Relaxed structures: amorphous Si63N37 at 2.833 g/cm³

A learned potential made each cell by melting and quenching, and DFT then relaxed it at 0 K.

A cell of the glass, at a fixed density (N36Si62), relaxed in r2SCAN+rVV10:
98
Lattice="10.9591 0 0 0 10.9591 0 0 0 10.9591" pbc="T T T"
Si 10.337 1.324 0.082
Si 10.327 4.907 0.058
Si 6.922 10.437 0.401
Si 7.147 6.722 0.498
Si 4.817 9.23 0.839
Si 1.297 3.98 0.925
N 4.811 3.634 1.162
Si 1.148 8.442 1.238
Si 7.537 2.934 1.411
Si 1.871 6.182 1.373
Si 9.232 6.456 1.357
Si 4.257 2.003 1.538
Si 8.446 9.087 1.605
Si 1.095 0.426 1.794
Si 6.432 1.047 2.058
Si 5.574 7.284 2.072
Si 2.923 9.757 2.169
N 9.052 2.911 2.408
N 7.05 4.345 2.378
Si 2.03 2.366 2.482
Si 5.407 4.352 2.701
Si 8.756 4.595 2.677
Si 10.463 9.225 2.68
N 4.772 5.926 2.796
Si 3.14 6.223 3.267
N 7.524 0.822 3.427
Si 6.996 8.345 3.529
Si 9.428 6.801 3.699
Si 8.736 2.036 3.823
N 10.719 7.834 3.849
Si 3.027 8.388 4.012
N 9.556 5.141 4.099
N 1.941 2.774 4.171
N 4.984 3.396 4.175
N 10.253 1.367 4.364
N 8.003 7.34 4.538
Si 10.086 10.595 4.481
N 6.172 9.477 4.608
N 2.962 5.302 4.742
Si 7.089 10.925 4.835
Si 3.308 3.609 4.87
N 7.975 3.09 5.025
Si 0.963 8.286 4.961
Si 0.55 2.263 5.146
Si 6.25 2.876 5.422
N 3.964 7.85 5.448
N 0.322 9.819 5.426
N 8.635 10.409 5.428
Si 9.144 4.31 5.525
N 6.241 1.146 5.818
Si 5.322 8.711 5.938
N 10.654 3.531 6.037
Si 3.008 6.471 6.011
N 1.428 7.221 6.244
N 1.32 1.216 6.298
Si 7.915 7.083 6.267
N 3.362 3.097 6.516
N 8.313 5.39 6.614
N 5.912 3.892 6.835
N 6.333 7.583 6.801
Si 0.777 10.642 6.805
Si 8.895 9.87 7.048
N 4.88 10.03 6.96
N 9.052 8.11 7.111
Si 6.051 0.284 7.292
Si 2.363 2.003 7.379
Si 4.325 4.102 7.543
N 3.503 5.655 7.475
N 2.022 9.671 7.454
Si 7.36 4.373 7.713
Si 10.733 3.446 7.779
Si 1.401 8.047 7.841
N 10.314 10.591 7.795
N 7.524 10.483 7.868
Si 3.54 10.168 8.018
N 3.358 0.933 8.292
Si 8.675 2.556 8.412
N 1.238 2.776 8.432
Si 10.143 7.585 8.383
Si 5.87 7.46 8.499
Si 2.324 6.132 8.732
N 5.926 1.155 8.76
Si 0.013 5.481 8.834
Si 7.54 0.634 9.244
N 4.243 3.444 9.189
Si 4.468 1.731 9.36
Si 10.458 10.494 9.549
Si 6.577 5.494 9.591
Si 4.037 8.534 9.702
Si 7.273 8.518 9.988
Si 1.229 2.428 10.127
Si 1.576 9.49 10.164
Si 9.529 8.582 10.393
Si 8.877 3.152 10.573
Si 4.714 4.474 10.566
Si 3.423 6.419 10.686
Si 2.409 0.626 10.817
N 4.084 1.205 10.954

A cell of the glass, at a fixed density (N38Si64), relaxed in r2SCAN+rVV10:
102
Lattice="11.0943 0 0 0 11.0943 0 0 0 11.0943" pbc="T T T"
Si 5.804 9.916 0.046
Si 10.789 7.767 0.083
Si 2.074 0.886 0.215
Si 9.419 2.018 0.227
Si 0.59 2.767 0.261
Si 4.869 1.489 0.429
Si 8.554 7.629 0.431
Si 4.277 4.294 0.622
Si 4.646 7.216 0.56
Si 7.05 3.398 0.811
N 6.376 1.788 1.148
Si 0.423 10.793 1.181
Si 9.123 11.042 1.233
N 3.423 1.198 1.347
N 8.667 3.174 1.327
Si 1.397 4.78 1.576
Si 1.025 8.683 1.589
N 2.981 3.873 1.669
N 5.795 4.373 1.662
N 5.872 10.178 1.804
Si 3.182 8.191 2.039
Si 6.148 6.173 2.082
Si 6.986 0.447 2.162
Si 8.372 6.681 2.519
Si 3.115 2.374 2.553
Si 10.302 5.228 2.799
Si 9.29 3.087 2.972
Si 2.745 6.206 3.084
Si 4.833 9.505 3.061
Si 0.955 0.411 3.369
Si 5.559 3.845 3.486
N 1.845 1.924 3.598
N 4.461 2.512 3.577
Si 0.245 8.805 3.713
Si 9.227 9.903 3.671
N 6.693 0.954 3.8
Si 9.944 1.034 3.932
Si 4.923 5.985 4.035
Si 7.37 2.564 4.147
N 4.142 10.76 4.077
N 1.441 10.009 4.247
Si 5.062 1.074 4.38
Si 7.779 7.916 4.443
Si 10.88 6.643 4.568
Si 1.629 5.386 4.889
Si 1.499 2.965 4.963
Si 5.347 8.112 4.995
Si 2.939 9.977 5.077
N 3.584 8.404 5.579
Si 7.755 5.756 5.688
Si 10.55 2.254 5.754
N 7.459 2.662 5.852
Si 9.273 9.224 5.895
N 5.049 1.329 6.088
Si 8.764 3.718 6.249
N 2.63 2.807 6.299
N 2.491 5.674 6.387
Si 9.615 7.037 6.489
N 2.655 10.96 6.467
Si 3.457 1.358 6.793
Si 2.929 7.313 6.772
Si 6.459 1.814 6.938
Si 2.367 4.206 7.305
N 1.559 8.241 7.289
Si 6.147 8.458 7.315
Si 7.798 9.978 7.476
N 7.43 0.575 7.627
N 10.634 6.342 7.697
Si 1.919 9.9 7.655
Si 10.862 1.077 7.756
Si 7.518 6.601 7.858
N 8.921 3.885 7.982
N 0.781 3.97 8.035
N 0.42 10.597 8.067
N 6.168 2.907 8.276
N 3.826 7.1 8.285
Si 10.387 4.792 8.385
N 3.711 1.558 8.469
Si 0.689 7.355 8.492
N 3.526 4.319 8.563
Si 8.751 0.815 8.728
Si 4.448 8.589 8.886
N 3.188 9.817 8.855
Si 4.563 3.004 8.966
Si 0.734 2.623 9.125
Si 7.641 3.354 9.094
N 8.77 10.128 9.09
Si 3.263 5.853 9.331
N 1.592 6.238 9.511
Si 10.656 10.104 9.519
Si 3.498 0.236 9.575
N 11.08 8.454 9.593
N 8.376 1.988 9.894
N 10.072 5.08 10.05
Si 8.403 5.758 10.144
N 7.306 4.383 10.425
N 4.975 0.161 10.45
N 5.044 8.474 10.526
N 4.632 2.986 10.671
Si 8.058 9.743 10.716
Si 0.473 5.724 10.801
N 4.098 5.763 10.845

A cell of the glass, at a fixed density (N36Si62), relaxed in r2SCAN+rVV10:
98
Lattice="10.9591 0 0 0 10.9591 0 0 0 10.9591" pbc="T T T"
Si 2.286 3.452 0.027
Si 9.505 4.588 0.084
Si 4.651 6.126 0.117
Si 5.579 8.958 0.236
Si 0.768 5.307 0.306
Si 8.396 8.645 0.28
N 7.076 9.777 0.546
N 5.841 7.268 0.714
Si 7.309 0.473 0.909
Si 6.138 2.85 0.937
Si 2.812 10.079 0.862
N 8.976 0.669 1.237
Si 1.422 1.602 1.161
Si 4.2 4.115 1.231
N 4.364 9.474 1.306
Si 2.445 7.376 1.551
N 1.695 8.924 1.564
N 1.198 6.24 1.719
N 8.448 7.738 1.717
N 2.643 0.555 1.837
Si 7.853 4.238 1.825
N 6.298 1.394 1.951
Si 6.854 7.124 2.091
N 0.123 2.149 2.194
Si 10.483 3.73 2.321
Si 9.898 0.952 2.643
N 7.246 5.571 2.739
Si 0.501 9.056 2.799
N 3.547 7.368 2.883
Si 4.533 8.784 2.887
N 8.919 3.561 3.029
Si 1.173 5.191 3.085
Si 9.451 8.034 3.101
N 10.858 10.626 3.088
N 6.102 8.196 3.235
Si 3.22 4.217 3.309
Si 3.222 0.484 3.487
Si 5.964 1.525 3.651
N 9.64 6.522 3.938
N 8.898 1.163 4.026
N 4.329 1.641 4.016
N 4.068 9.982 3.997
Si 3.988 6.164 4.075
N 8.51 9.103 4.179
Si 8.209 5.639 4.289
Si 8.326 2.739 4.447
N 6.614 2.904 4.439
N 6.537 0.174 4.524
N 1.927 0.838 4.494
N 1.083 9.054 4.508
Si 0.647 10.716 4.648
Si 7.036 8.313 4.673
Si 8.212 10.719 4.768
Si 0.1 6.064 4.866
Si 3.64 2.9 5.099
N 7.261 6.727 5.22
Si 5.178 10.383 5.303
Si 5.733 6.065 5.675
Si 1.453 1.895 5.796
Si 5.744 3.686 5.798
Si 0.138 3.91 5.755
Si 1.178 7.888 5.76
N 0.051 0.632 5.983
N 6.212 9.108 5.963
Si 8.804 4.178 6.083
Si 2.98 6.464 6.16
N 8.567 10.578 6.478
Si 4.162 0.176 7.256
Si 9.995 0.226 7.265
Si 7.293 9.658 7.256
Si 4.803 7.098 7.56
Si 9.08 5.741 7.768
Si 2.371 1.564 7.854
Si 0.161 4.679 7.913
Si 1.511 8.778 7.857
Si 2.409 5.273 8.018
Si 8.544 7.995 8.238
Si 5.652 3.302 8.287
N 0.276 10.165 8.388
Si 3.66 9.34 8.744
Si 5.885 10.763 8.763
Si 3.352 3.327 8.851
Si 9.106 1.5 9.03
Si 5.677 5.473 9.111
N 0.837 7.845 9.185
Si 10.406 8.828 9.262
Si 1.446 0.196 9.458
Si 10.57 3.161 9.535
N 5.218 9.35 9.591
Si 6.814 1.734 9.759
Si 7.908 5.881 9.767
Si 1.889 6.619 9.774
N 8.089 7.601 9.917
N 2.718 10.176 10.086
Si 9.912 0.236 10.814
N 9.818 9.46 10.75
N 0.627 0.594 10.939
N 3.164 7.073 10.931

A cell of the glass, at a fixed density (N38Si64), relaxed in r2SCAN+rVV10:
102
Lattice="11.0943 0 0 0 11.0943 0 0 0 11.0943" pbc="T T T"
N 10.441 9.786 0.131
N 10.2 3.925 0.213
Si 3.67 4.858 0.24
Si 8.851 2.781 0.269
N 10.412 6.734 0.325
N 5.996 8.845 0.519
Si 6.209 10.559 0.722
Si 6.89 3.994 0.899
Si 9.208 10.817 0.907
N 9.561 1.405 1.017
Si 10.691 8.263 1.07
Si 10.566 5.289 1.204
Si 4.805 3.016 1.31
N 2.526 9.767 1.43
Si 5.922 7.495 1.583
Si 2.535 6.084 1.811
Si 1.75 8.264 1.928
Si 1.494 2.018 2.081
N 0.985 5.344 2.068
N 9.483 8.164 2.282
N 9.37 5.285 2.415
Si 10.31 1.945 2.509
Si 1.915 10.941 2.633
N 7.091 6.806 2.722
N 4.655 7.796 2.713
Si 6.323 5.166 2.804
Si 6.445 0.229 2.928
Si 8.776 6.78 2.95
Si 9.248 9.706 3.067
Si 4.908 1.917 3.42
Si 9.86 4.015 3.516
Si 4.114 6.365 3.611
Si 8.379 1.399 3.787
Si 0.831 4.98 3.776
Si 4.474 9.111 3.812
N 6.055 9.863 3.837
Si 6.836 3.23 4.084
Si 0.185 10.266 4.096
Si 3.455 0.076 4.312
Si 2.092 3.122 4.284
Si 1.668 7.885 4.311
N 0.683 6.475 4.737
N 8.89 6.813 4.666
Si 7.47 9.415 4.682
N 3.39 7.807 4.823
Si 7.274 7.152 5.246
N 1.003 9.186 5.221
Si 10.138 0.739 5.312
Si 5.327 5.522 5.409
Si 4.044 3.421 5.629
Si 9.499 3.71 5.738
Si 10.278 6.607 5.659
Si 0.374 2.496 5.892
Si 7.395 2.522 6.175
N 7.51 10.176 6.297
N 9.76 5.236 6.547
Si 3.791 7.79 6.535
Si 3.787 10.748 6.65
Si 5.091 1.548 6.691
N 4.768 9.213 6.749
Si 8.375 0.524 6.772
N 10.355 7.922 6.796
N 4.868 6.456 6.922
Si 0.753 8.829 6.886
N 7.359 7.657 7.212
Si 6.418 9.271 7.256
N 2.292 8.001 7.394
Si 3.073 3.928 7.718
Si 1.508 2.233 7.917
Si 9.046 7.893 7.944
Si 6.263 6.448 7.995
N 0.551 10.137 8.038
N 7.257 5.08 8.061
Si 9.005 5.084 8.064
Si 6.67 3.451 8.158
Si 1.992 0.001 8.267
N 8.39 0.681 8.522
Si 4.671 2.647 8.713
N 9.587 3.577 8.678
N 9.384 6.514 8.907
N 6.41 9.623 8.932
N 9.193 9.236 8.963
Si 2.398 7.736 9.134
Si 8.382 2.332 9.152
Si 2.425 5.385 9.391
Si 7.934 10.352 9.398
N 0.679 5.219 9.493
Si 10.853 9.504 9.516
N 0.867 2.408 9.595
N 5.825 6.928 9.57
N 0.719 8.035 9.603
Si 10.931 3.746 9.766
Si 10.844 6.616 9.803
Si 5.436 8.559 9.984
N 3.645 8.719 9.96
N 2.07 11.054 10.062
Si 1.92 1.636 10.748
Si 4.253 1.656 10.731
Si 5.731 5.865 11.007
Si 3.22 10.098 10.955
N 7.753 10.799 11.03
N 4.689 11.076 11.07

A cell of the glass, at a fixed density (N36Si62), relaxed in r2SCAN+rVV10:
98
Lattice="10.9591 0 0 0 10.9591 0 0 0 10.9591" pbc="T T T"
Si 8.988 8.818 0.126
N 9.189 10.592 0.093
N 6.427 10.651 0.123
Si 4.078 4.646 0.334
N 10.502 7.898 0.331
N 5.699 4.092 0.526
N 4.029 6.371 0.523
N 7.524 2.09 0.743
Si 7.816 0.408 0.819
Si 6.163 9.096 0.828
Si 9.804 4.312 1.02
Si 6.962 5.036 1.415
N 7.803 8.644 1.441
Si 0.95 0.303 1.596
Si 2.265 4.238 1.806
Si 10.815 7.476 2.005
Si 10.67 2.269 2.084
Si 3.795 7.006 2.156
Si 7.128 2.797 2.38
N 7.992 0.126 2.497
Si 3.291 0.187 2.475
Si 4.628 9.13 2.619
Si 1.714 6.343 2.707
Si 9.431 5.787 2.861
Si 4.99 1.833 3.097
Si 0.029 9.475 3.147
Si 7.989 9.475 3.055
Si 8.846 1.451 3.226
Si 1.27 3.117 3.649
Si 4.752 5.567 3.68
Si 7.145 5.929 3.744
N 9.415 9.239 4.034
Si 3.76 3.538 4.234
Si 10.596 4.518 4.45
Si 6.251 8.93 4.473
Si 2.805 0.186 4.776
N 6.926 7.328 4.833
Si 1.832 7.076 4.946
Si 1.397 9.314 5.013
Si 5.058 0.963 5.311
Si 9.578 1.004 5.33
Si 0.974 1.52 5.384
Si 7.226 4.259 5.355
Si 9.188 3.184 5.739
Si 3.865 6.32 5.687
Si 9.425 9.202 5.787
Si 5.302 3.143 5.957
Si 0.443 5.728 6.224
N 0.122 9.437 6.217
N 8.624 10.736 6.204
Si 7.321 7.076 6.488
Si 5.845 10.148 6.607
Si 2.449 4.683 6.699
N 7.259 5.371 6.751
N 8.858 7.866 6.831
N 4.262 9.577 7.156
Si 1.885 2.461 7.346
N 9.431 3.476 7.421
Si 4.464 7.821 7.364
N 5.301 3.696 7.642
N 6.21 7.82 7.609
Si 8.347 0.192 7.884
N 3.366 1.632 7.873
Si 0.301 9.64 7.89
Si 3.358 10.814 7.995
Si 10.407 4.771 8.077
Si 6.601 4.7 8.177
N 6.63 10.704 8.168
N 1.799 10.258 8.362
Si 9.437 7.512 8.491
N 9.957 10.614 8.502
Si 8.805 2.424 8.611
N 3.738 7.004 8.726
N 0.086 8.121 8.696
Si 4.319 2.812 8.764
Si 2.772 5.531 8.83
N 9.416 5.852 9
Si 0.556 3.06 9.253
N 7.596 3.596 9.34
Si 6.659 7.609 9.289
N 6.733 5.894 9.407
N 8.266 8.196 9.625
N 3.931 10.623 9.644
Si 5.594 0.163 9.67
N 10.122 2.057 9.707
N 3.598 4.173 9.673
N 5.405 1.898 9.754
Si 10.366 0.369 10.04
N 1.453 5.975 9.969
Si 8.221 5.195 10.132
Si 2.303 10.139 10.053
Si 0.87 7.605 10.166
Si 3.9 7.621 10.322
N 5.521 8.282 10.387
Si 6.503 2.861 10.596
N 2.368 8.503 10.581
N 0.967 0.008 10.798
Si 0.914 4.585 10.922

A cell of the glass, at a fixed density (N38Si64), relaxed in r2SCAN+rVV10:
102
Lattice="11.0943 0 0 0 11.0943 0 0 0 11.0943" pbc="T T T"
N 3.31 8.153 0.015
N 3.99 2.834 0.102
N 1.432 2.133 0.344
N 7.069 5.832 0.35
N 7.594 10.672 0.55
N 0.887 9.627 0.577
N 3.147 0.193 0.758
Si 4.844 0.12 0.922
Si 10.361 9.184 1.05
N 9.134 1.95 1.235
Si 6.914 9.282 1.389
Si 4.127 5.639 1.517
Si 4.024 8.54 1.567
N 5.264 9.698 1.557
Si 1.961 10.447 1.687
Si 8.424 0.461 1.795
Si 4.408 2.868 1.774
Si 7.017 4.832 1.855
N 5.342 1.42 1.96
N 5.24 4.376 2.025
Si 1.342 2.145 2.103
Si 11.033 5.295 2.214
N 4.76 7.126 2.215
N 9.584 10.286 2.174
Si 10.091 2.929 2.331
N 2.782 9.186 2.532
Si 10.125 7.42 2.561
N 1.191 0.498 2.71
N 2.87 2.871 2.689
Si 2.185 5.749 2.771
Si 7.893 6.85 3.136
Si 8.405 9.284 3.135
Si 6.526 1.122 3.2
Si 2.15 7.973 3.639
Si 5.628 6.934 3.747
Si 3.005 3.789 4.23
Si 0.528 11.02 4.243
Si 8.942 3.162 4.286
Si 0.081 8.665 4.284
Si 10.431 5.036 4.558
Si 6.617 2.973 4.723
Si 9.652 1.024 4.946
Si 5.087 4.852 4.927
Si 6.055 10.725 4.99
Si 8.732 6.547 5.227
Si 8.282 10.302 5.172
Si 5.38 8.541 5.505
Si 1.314 4.411 5.643
Si 3.082 8.792 5.664
Si 3.256 1.971 5.898
Si 2.17 10.99 5.925
N 7.698 5.52 6.146
Si 5.502 1.475 6.237
Si 8.965 8.573 6.515
N 4.954 5.444 6.638
Si 0.134 8.361 6.569
N 1.905 5.564 6.883
N 6.176 7.929 7.034
Si 9.424 1.93 7.077
Si 6.471 6.205 7.185
Si 0.072 3.382 7.283
Si 8.537 4.753 7.479
N 10.274 4.936 7.515
N 8.105 3.047 7.614
Si 3.486 5.528 7.635
Si 0.413 6.256 7.639
Si 0.917 10.231 7.808
N 5.681 1.407 7.977
Si 3.174 8.652 7.967
Si 2.747 2.656 8.128
N 4.501 9.787 8.267
N 3.558 7.027 8.549
Si 5.959 8.869 8.501
Si 10.168 0.398 8.62
N 1.113 2.982 8.615
N 7.541 5.719 8.558
Si 8.835 9.54 8.605
Si 6.821 2.475 8.694
N 3.587 4.103 8.651
Si 4.565 0.349 8.865
N 7.185 9.988 8.904
N 1.886 9.294 8.963
N 3.108 1.253 9.135
N 6.163 3.752 9.67
N 7.675 1.545 9.842
N 5.853 7.755 9.843
N 10.324 1.538 9.936
Si 0.194 6.74 9.958
Si 4.512 4.046 10.098
Si 7.395 4.879 10.066
Si 4.266 7.098 10.112
Si 6.989 0.046 10.159
Si 0.448 2.717 10.185
Si 9.38 8.097 10.309
N 5.324 0.232 10.383
N 8.888 4.029 10.423
Si 1.696 8.565 10.535
Si 8.956 2.279 10.645
Si 2.906 1.55 10.828
Si 10.464 4.687 10.917
N 4.261 5.58 10.878
Si 7.171 7.498 10.996
